Relaxed structures from a DFT study of gaseous GeO; name: germanium monoxide

They can include metastable forms and fragments. An ion may have rearranged or come apart. Learned potentials proposed many of the starting structures.

The neutral form of GeO (1 Ge and 1 O atoms, singlet), relaxed in ωB97X-D3(BJ):
2
pbc="F F F"
Ge 0.101 0.718 -0.359
O -0.101 -0.718 0.359

The cation of GeO (1 Ge and 1 O atoms, charge +1, doublet), relaxed in ωB97X-D3(BJ):
2
pbc="F F F"
Ge 0.094 0.787 -0.392
O -0.094 -0.787 0.392

The anion of GeO (1 Ge and 1 O atoms, charge -1, doublet), relaxed in ωB97X-D3(BJ):
2
pbc="F F F"
Ge 0.141 0.733 -0.382
O -0.141 -0.733 0.382
